Relaxed surfaces of LiReO4 (Cmcm)

Miller indices refer to the conventional cell with roughly a = 5.8 Å, b = 8.7 Å, c = 6.5 Å. A slab's termination, or an adsorbate's site, needn't be the most stable one. Unless it was free, the lattice is the bulk crystal's, which may come from another functional.

A (011) slab (8 Li, 32 O and 8 Re atoms), relaxed in r2SCAN with the first 16 atoms held:
48
Lattice="5.7814 0 0 0 10.7182 0 0 0 24.6052" pbc="T T F"
Re 2.891 4.878 10.48
Li 2.891 1.487 11.015
Li 0 6.846 11.015
Re 2.891 8.815 11.551
O 2.891 10.45 12.073
O 2.891 4.927 12.197
O 1.475 8.005 12.159
O 4.306 8.005 12.159
O 1.415 2.264 12.446
O 4.366 2.264 12.446
O 0 5.343 12.409
O 0 10.538 12.532
Re 0 1.455 13.055
Li 2.891 3.423 13.59
Li 0 8.782 13.59
Re 0 5.391 14.125
O 0 1.146 7.05
O 0 6.608 7.379
O 1.404 9.097 7.372
O 4.378 9.097 7.372
Re 0 8.258 7.92
Li 2.891 10.011 8.322
Li 0 5.113 8.643
Re 0 1.49 8.713
O 0 3.213 8.925
O 1.426 0.79 9.434
O 4.355 0.79 9.434
O 0 8.266 9.644
O 2.891 8.742 9.839
O 1.47 5.687 9.884
O 4.312 5.687 9.884
O 2.891 3.249 9.957
O 0 7.021 14.648
O 1.421 4.582 14.721
O 4.36 4.582 14.721
O 0 1.528 14.767
O 2.891 2.003 14.961
O 1.464 9.48 15.171
O 4.317 9.48 15.171
O 2.891 7.056 15.68
Re 2.891 8.78 15.892
Li 2.891 5.156 15.962
Li 0 0.258 16.284
Re 2.891 2.012 16.685
O 1.487 1.173 17.233
O 4.294 1.173 17.233
O 2.891 3.662 17.226
O 2.891 9.124 17.555

A (112) slab (8 Li, 32 O and 8 Re atoms), relaxed in r2SCAN with the first 24 atoms held:
48
Lattice="5.1673 0 0 -1.301 11.5479 0 0 0 26.2654" pbc="T T F"
O 3.623 4.807 10.986
O -0.278 7.949 11.067
O 2.56 1.953 11.216
O 0.389 10.815 11.334
Re 1.353 7.445 11.406
Li 1.933 3.977 11.796
Li 3.866 9.751 11.796
Re 2.513 0.509 12.187
O 2.176 8.688 12.258
O 1.306 6.001 12.376
O 4.144 0.006 12.525
O 0.243 3.148 12.606
O 1.69 0.83 13.659
O 2.956 3.972 13.74
O -0.674 9.524 13.889
O 3.623 6.838 14.007
Re 4.587 3.468 14.079
Li 0 0 14.469
Li 1.933 5.774 14.469
O 0.243 4.71 14.932
Re -0.721 8.08 14.86
O 4.54 2.024 15.049
O 0.91 7.576 15.198
O 2.176 10.718 15.28
O 3.831 10.983 7.015
O 3.001 0.34 8.591
O 3.569 3.388 8.569
Re 3.333 11.325 8.605
O -0.636 6.078 8.679
Li 2.095 2.073 9.21
O 0.427 1.046 9.277
Li 3.868 7.887 9.319
Re 4.442 4.551 9.494
O 3.443 9.856 9.576
O 0.885 3.984 9.83
O 2.149 7.15 9.914
O 3.65 8.375 16.352
O -0.252 11.541 16.435
O 2.356 5.669 16.689
Re 1.357 10.974 16.771
Li 1.931 7.638 16.946
O 1.506 2.931 16.989
Li -0.162 1.905 17.056
O 1.268 9.447 17.586
O 3.532 0.589 17.697
O 4.099 3.637 17.674
Re 2.466 4.2 17.661
O 1.969 4.542 19.25

A (110) slab (6 Li, 24 O and 6 Re atoms), relaxed in r2SCAN:
36
Lattice="5.1673 0 0 0 6.4419 0 0 0 30.9755" pbc="T T F"
O 2.601 4.831 7.289
Re 2.488 4.831 8.981
O 1.612 3.429 9.498
O 1.612 6.234 9.498
O 4.11 4.831 9.665
Li 0.037 3.435 10.703
Li 0.037 6.228 10.703
O 1.035 1.61 11.73
O 3.499 0.216 11.782
O 3.499 3.005 11.782
O 0.661 4.831 12.075
Re 2.663 1.61 12.338
Re 0.595 4.831 13.815
O 2.61 1.61 14.081
O 4.93 3.433 14.358
O 2.221 4.831 14.433
O 4.93 6.23 14.358
Li 3.234 0 15.488
Li 3.234 3.221 15.488
O 4.247 1.61 16.542
O 1.538 0.212 16.618
O 1.538 3.009 16.618
O 3.859 4.831 16.895
Re 0.706 1.61 17.16
Re 3.805 4.831 18.638
O 0.64 1.61 18.9
O 2.969 3.437 19.193
O 0.266 4.831 19.245
O 2.969 6.226 19.193
Li 1.264 0.214 20.273
Li 1.264 3.007 20.273
O 2.358 1.61 21.311
O 4.856 0.208 21.477
O 4.856 3.013 21.477
Re 3.98 1.61 21.995
O 3.867 1.61 23.686

A (111) slab (12 Li, 48 O and 12 Re atoms), relaxed in r2SCAN with the first 30 atoms held:
72
Lattice="8.2583 0 0 -2.4193 10.0475 0 0 0 26.0548" pbc="T T F"
O 6.922 2.312 10.978
O 5.712 7.335 10.978
Li 5.025 1.21 11.105
Li 3.815 6.234 11.105
O 3.128 0.108 11.232
O 1.919 5.132 11.232
O 4.131 2.733 12.145
O 2.921 7.757 12.145
O 0.5 0.37 12.237
O -0.709 5.394 12.237
Re 0.898 4.935 12.628
Re -0.311 9.959 12.628
O 5.889 0.365 12.94
O 4.679 5.389 12.94
Li 7.538 1.815 13.027
Li 6.328 6.839 13.027
O 0.928 3.264 13.115
O -0.282 8.288 13.115
Re 4.709 3.719 13.427
Re 3.499 8.742 13.427
O 6.316 3.259 13.817
O 5.107 8.283 13.817
O 2.686 0.897 13.909
O 1.476 5.92 13.909
O 3.688 3.522 14.823
O 2.479 8.545 14.823
Li 1.792 2.42 14.95
Li 0.582 7.444 14.95
O -0.105 1.318 15.077
O -1.314 6.342 15.077
O 5.125 3.844 7.43
O 3.883 8.959 7.406
Li 5.444 9.977 7.691
O 7.375 1.672 8.218
O 5.892 6.694 8.242
O 2.49 4.232 8.306
O 1.219 9.31 8.297
Re 2.794 8.767 8.739
Re 4.08 3.723 8.766
O -1.62 9.254 9.043
O -0.241 4.232 9.239
O 2.775 7.1 9.223
O 4.08 2.051 9.305
Li 1.335 5.56 9.315
Li 2.634 0.658 9.401
Re -1.633 7.555 9.506
Re -0.308 2.553 9.593
O -0.014 7.016 9.73
O 1.28 2.008 9.957
O 4.654 4.746 10.036
O 3.389 9.723 10.039
O 0.953 3.908 16.019
O -0.201 8.978 16.016
O 4.327 6.646 16.097
O 5.621 1.638 16.324
Re 7.24 1.099 16.549
Re 5.916 6.101 16.462
Li 4.272 3.093 16.74
O 1.527 6.603 16.75
Li 2.974 7.995 16.654
O 2.832 1.554 16.832
O 5.848 4.421 16.816
O 4.807 9.447 17.012
Re 1.527 4.931 17.289
Re 0.394 9.934 17.315
O 3.117 4.421 17.749
O -0.285 1.96 17.813
O 6.491 6.981 17.837
O 1.968 9.391 17.758
Li 6.002 8.724 18.364
O 0.482 4.809 18.625
O -0.695 9.742 18.649

A (010) slab (6 Li, 24 O and 6 Re atoms), relaxed in r2SCAN:
36
Lattice="5.7814 0 0 0 6.4419 0 0 0 27.3695" pbc="T T F"
O 1.507 4.9 7.43
O 4.275 4.9 7.43
Li 0 3.898 7.699
Re 2.891 4.94 8.465
O 0 2.557 8.976
O 2.891 6.371 9.429
O 2.891 3.565 9.496
O 0 6.273 9.664
Re 0 1.42 10.282
O 1.413 1.631 11.273
O 4.368 1.631 11.273
Li 2.891 3.224 11.527
Li 2.891 6.422 11.522
O 1.42 4.774 11.8
O 4.362 4.774 11.8
Re 0 4.781 12.807
O 2.891 0.178 13.544
O 2.891 2.976 13.593
O 0 3.399 13.826
O 0 6.197 13.777
Re 2.891 1.56 14.563
O 1.471 1.554 15.57
O 4.31 1.554 15.57
Li 0 0.003 15.843
Li 0 3.201 15.848
O 1.478 4.851 16.097
O 4.304 4.851 16.097
Re 2.891 4.641 17.088
O 2.891 3.052 17.706
O 0 0.344 17.874
O 0 3.15 17.941
O 2.891 5.778 18.394
Re 0 1.719 18.904
Li 2.891 0.677 19.67
O 1.384 1.679 19.94
O 4.397 1.679 19.94

A (100) slab (8 Li, 32 O and 8 Re atoms), relaxed in r2SCAN with the first 20 atoms held:
48
Lattice="6.4419 0 0 0 8.5663 0 0 0 26.023" pbc="T T F"
Re 4.831 1.251 11.566
O 3.431 2.244 11.566
O 6.232 2.244 11.566
Li 0 4.283 11.566
Li 3.221 4.283 11.566
O 0.21 6.322 11.566
O 3.011 6.322 11.566
Re 1.61 7.315 11.566
O 4.831 0.239 12.982
O 1.61 4.044 13.041
O 4.831 4.522 13.041
O 1.61 8.327 12.982
Li 0 0 14.457
Li 3.221 0 14.457
O 0.21 2.039 14.457
O 3.011 2.039 14.457
Re 1.61 3.032 14.457
Re 4.831 5.535 14.457
O 3.431 6.527 14.457
O 6.232 6.527 14.457
O 1.61 3.934 7.281
O 4.831 4.632 7.281
O 0.211 1.885 8.573
O 3.01 1.885 8.573
Re 1.61 2.911 8.634
Re 4.831 5.655 8.634
O 3.432 6.681 8.573
O 6.231 6.681 8.573
Li 0 0 8.967
Li 3.221 0 8.967
O 1.61 3.903 10.081
O 4.831 4.663 10.081
O 4.831 0.219 10.158
O 1.61 8.347 10.158
O 4.831 0.38 15.942
O 1.61 4.064 15.865
O 4.831 4.502 15.865
O 1.61 8.186 15.942
Li 0 4.283 17.056
Li 3.221 4.283 17.056
Re 4.831 1.372 17.389
O 3.432 2.398 17.45
O 6.231 2.398 17.45
O 0.211 6.169 17.45
O 3.01 6.169 17.45
Re 1.61 7.194 17.389
O 4.831 0.349 18.742
O 1.61 8.217 18.742

A (101) slab (10 Li, 40 O and 10 Re atoms), relaxed in r2SCAN with the first 22 atoms held:
60
Lattice="8.5663 0 0 0 8.6558 0 0 0 25.2767" pbc="T T F"
O 2.244 0.31 11.423
O 2.039 4.638 11.423
O 4.044 2.65 11.54
O 0.239 6.978 11.54
Li 4.283 0.466 11.563
O 8.327 2.61 11.585
Li 0 4.794 11.563
O 4.522 6.938 11.585
O 6.322 0.622 11.703
O 6.527 4.95 11.703
Re 7.315 1.665 12.638
Re 5.535 5.993 12.638
O 6.322 2.707 13.574
O 6.527 7.035 13.574
O 4.044 0.68 13.736
O 8.327 0.72 13.692
Li 4.283 2.864 13.714
O 0.239 5.008 13.736
O 4.522 5.047 13.692
Li 0 7.191 13.714
O 2.244 3.02 13.854
O 2.039 7.347 13.854
O 6.987 4.223 7.006
O 6.553 0.214 7.241
O 4.458 2.083 7.395
O 8.565 6.501 7.435
Li 8.316 8.338 7.571
Re 7.495 5.348 8.176
Re 5.558 1.161 8.306
O 6.158 6.222 8.829
O 6.585 2.213 9.218
O 4.647 0.128 9.386
O 0.283 0.21 9.395
O 2.019 2.589 9.504
O 8.361 4.526 9.453
O 4.024 4.593 9.495
Li 4.37 6.657 9.532
Li 8.537 2.503 9.625
O 2.289 6.895 9.56
Re 3.027 3.597 10.479
Re 1.268 7.913 10.486
Re 1.268 4.073 14.791
Re 3.027 8.389 14.797
Li 8.537 0.827 15.651
O 2.289 5.091 15.717
Li 4.37 5.329 15.745
O 2.019 0.741 15.773
O 4.024 7.392 15.782
O 8.361 7.459 15.824
O 0.283 3.12 15.882
O 4.647 3.202 15.891
O 6.585 1.117 16.059
O 6.158 5.764 16.448
Re 5.558 2.169 16.971
Re 7.495 6.637 17.101
Li 8.316 3.648 17.706
O 8.565 5.485 17.842
O 4.458 1.247 17.881
O 6.553 3.116 18.035
O 6.987 7.763 18.271
